Relaxed structures: I4/mmm K2HgO2(001) on Fd-3m Ge(100)

5 cells of K2HgO2(001) on 5 of Ge(100), with [210] along [01-3]; the film is strained by +3.8% and +3.8% in the plane and −1.1% along its normal. The learned potential PET-MAD placed the film on the substrate, for up to three pairs of terminations. DFT then relaxed up to 6 Å on each side of the interface, with the rest of the substrate held and the rest of the film rigid, and the same atoms of each slab alone.

The interface (80 Ge, 10 H, 15 Hg, 30 K and 30 O atoms), relaxed in r2SCAN+rVV10:
165
Lattice="4.0008 8.0016 0 -8.0016 4.0008 0 0 0 57.6" pbc="T T F"
H -2.807 2.016 7.213
H -1.188 2.007 7.218
H -6.807 6.016 7.213
H -5.189 6.008 7.218
H -2.807 6.016 7.213
H -1.188 6.008 7.218
H 1.194 6.016 7.213
H 2.812 6.008 7.218
H -2.807 10.017 7.213
H -1.188 10.009 7.218
Ge -3.996 2.009 8.158
Ge 0.005 2.009 8.158
Ge -3.996 6.01 8.158
Ge 0.005 6.01 8.158
Ge -3.996 10.011 8.158
Ge 0.003 0.008 9.535
Ge -3.997 4.009 9.535
Ge 0.003 4.009 9.535
Ge -3.997 8.01 9.535
Ge 0.003 8.01 9.535
Ge -5.998 4.005 10.944
Ge -1.997 4.005 10.944
Ge 2.004 4.005 10.944
Ge -1.997 8.006 10.944
Ge 2.004 8.006 10.944
Ge -1.999 2.005 12.365
Ge -6 6.005 12.365
Ge -1.999 6.005 12.365
Ge 2.001 6.005 12.365
Ge -2 10.006 12.365
Ge -4.001 2 13.782
Ge 0 2 13.782
Ge -4.001 6.001 13.782
Ge 0 6.001 13.782
Ge -4.001 10.002 13.782
Ge 0 0 15.196
Ge -4.001 4.001 15.196
Ge 0 4.001 15.196
Ge -4.001 8.002 15.196
Ge 0 8.002 15.196
Ge -6.001 4.001 16.611
Ge -2 4.001 16.611
Ge 2 4.001 16.611
Ge -2 8.002 16.611
Ge 2 8.002 16.611
Ge -2 2 18.025
Ge -6.001 6.001 18.025
Ge -2 6.001 18.025
Ge 2 6.001 18.025
Ge -2 10.002 18.025
Ge -4.001 2 19.44
Ge 0 2 19.44
Ge -4.001 6.001 19.44
Ge 0 6.001 19.44
Ge -4.001 10.002 19.44
Ge 0 0 20.854
Ge -4.001 4.001 20.854
Ge 0 4.001 20.854
Ge -4.001 8.002 20.854
Ge 0 8.002 20.854
Ge -6.001 4.001 22.269
Ge -2 4.001 22.269
Ge 2 4.001 22.269
Ge -2 8.002 22.269
Ge 2 8.002 22.269
Ge -2 2 23.683
Ge -6.001 6.001 23.683
Ge -2 6.001 23.683
Ge 2 6.001 23.683
Ge -2 10.002 23.683
Ge 0.002 2.094 25.082
Ge -3.985 5.927 25.091
Ge -0.019 6.082 25.083
Ge -4.006 9.899 25.075
Ge -4.002 2.006 25.163
Ge 3.99 7.991 26.316
Ge -0.02 4.134 26.527
Ge -4.008 7.877 26.543
Ge -3.964 3.997 26.632
Ge -0.067 8.016 26.62
Ge 1.981 4.011 27.936
Ge -6.093 4.115 27.881
Ge 2.056 7.862 27.862
Ge -1.972 4.214 28.143
Ge -2.042 7.789 28.148
Ge -1.048 1.996 28.606
Ge -2.989 9.984 28.655
Ge -6.714 6.038 29.308
Ge 2.636 5.976 29.332
Ge -1.125 6.023 29.907
O -2.099 5.967 31.501
K -2.308 3.035 31.717
K -1.363 9.124 31.682
K -4.782 6.505 31.801
K -7.821 4.063 31.887
K 1.331 5.589 32.167
O -4.969 3.741 32.345
O 0.363 2.996 32.42
O 1.237 8.382 32.368
O -3.981 9.156 32.417
Hg -1.82 6.026 33.542
Hg -4.944 3.681 34.3
Hg 1.341 8.444 34.321
Hg 0.51 2.906 34.363
Hg -4.029 9.181 34.368
O -1.705 6.054 35.492
O 0.659 2.847 36.325
O -4.922 3.638 36.272
O 1.436 8.457 36.288
O -4.131 9.212 36.33
K -2.153 3.242 36.56
K -7.755 4.042 36.56
K 1.047 5.643 36.56
K -4.554 6.443 36.56
K -1.353 8.843 36.56
K 0.646 2.842 38.803
K -4.955 3.643 38.803
K -1.754 6.043 38.803
K 1.447 8.444 38.803
K -4.154 9.244 38.803
O -2.153 3.241 39.152
O -7.754 4.041 39.152
O 1.047 5.641 39.152
O -4.554 6.441 39.152
O -1.353 8.842 39.152
Hg -2.155 3.24 41.138
Hg -7.756 4.041 41.138
Hg 1.046 5.641 41.138
Hg -4.555 6.441 41.138
Hg -1.355 8.842 41.138
O -2.154 3.24 43.125
O -7.755 4.04 43.125
O 1.046 5.641 43.125
O -4.555 6.441 43.125
O -1.354 8.841 43.125
K 0.647 2.842 43.473
K -4.954 3.642 43.473
K -1.753 6.042 43.473
K 1.447 8.443 43.473
K -4.154 9.243 43.473
K -2.154 3.243 45.716
K -7.755 4.043 45.716
K 1.046 5.643 45.716
K -4.555 6.443 45.716
K -1.354 8.844 45.716
O 0.64 2.839 46.057
O -4.961 3.639 46.057
O -1.76 6.04 46.057
O 1.441 8.44 46.057
O -4.161 9.24 46.057
Hg 0.651 2.844 48.028
Hg -4.95 3.644 48.028
Hg -1.75 6.045 48.028
Hg 1.451 8.445 48.028
Hg -4.15 9.245 48.028
O 0.655 2.843 50.002
O -4.946 3.644 50.002
O -1.746 6.044 50.002
O 1.455 8.445 50.002
O -4.146 9.245 50.002
K -2.147 3.244 50.369
K -7.749 4.045 50.369
K 1.053 5.645 50.369
K -4.548 6.445 50.369
K -1.347 8.846 50.369

The strained slab of I4/mmm K2HgO2(001) alone (15 Hg, 30 K and 30 O atoms), relaxed in r2SCAN+rVV10:
75
Lattice="4.0008 8.0016 0 -8.0016 4.0008 0 0 0 32" pbc="T T F"
K -2.155 3.239 6.808
K -7.755 4.039 6.808
K 1.046 5.638 6.808
K -4.555 6.44 6.808
K -1.355 8.839 6.809
O 0.649 2.84 7.137
O -4.953 3.64 7.137
O -1.752 6.04 7.138
O 1.449 8.441 7.138
O -4.152 9.24 7.138
Hg 0.641 2.835 9.106
Hg -4.961 3.636 9.106
Hg -1.76 6.035 9.106
Hg 1.441 8.436 9.106
Hg -4.16 9.236 9.106
O 0.632 2.83 11.073
O -4.969 3.631 11.073
O -1.768 6.031 11.073
O 1.432 8.431 11.073
O -4.169 9.232 11.073
K -2.166 3.232 11.422
K -7.767 4.032 11.422
K 1.034 5.632 11.422
K -4.567 6.432 11.422
K -1.366 8.833 11.422
K 0.634 2.832 13.665
K -4.968 3.632 13.665
K -1.767 6.033 13.665
K 1.434 8.433 13.665
K -4.167 9.233 13.665
O -2.166 3.231 14.015
O -7.767 4.031 14.015
O 1.035 5.631 14.015
O -4.567 6.431 14.015
O -1.366 8.832 14.015
Hg -2.167 3.23 16
Hg -7.769 4.03 16
Hg 1.033 5.631 16
Hg -4.568 6.431 16
Hg -1.367 8.832 16
O -2.167 3.23 17.987
O -7.768 4.03 17.987
O 1.034 5.63 17.987
O -4.568 6.431 17.987
O -1.367 8.831 17.987
K 0.634 2.832 18.335
K -4.967 3.632 18.335
K -1.766 6.032 18.335
K 1.435 8.433 18.335
K -4.167 9.233 18.335
K -2.167 3.232 20.578
K -7.768 4.032 20.578
K 1.034 5.633 20.578
K -4.567 6.433 20.578
K -1.367 8.834 20.578
O 0.628 2.829 20.919
O -4.973 3.629 20.919
O -1.773 6.029 20.919
O 1.428 8.43 20.919
O -4.173 9.23 20.919
Hg 0.638 2.834 22.89
Hg -4.963 3.634 22.89
Hg -1.762 6.034 22.89
Hg 1.438 8.435 22.89
Hg -4.163 9.235 22.89
O 0.642 2.833 24.865
O -4.959 3.633 24.865
O -1.758 6.034 24.865
O 1.442 8.434 24.865
O -4.159 9.235 24.865
K -2.16 3.234 25.232
K -7.761 4.035 25.232
K 1.04 5.635 25.232
K -4.561 6.435 25.232
K -1.36 8.835 25.232
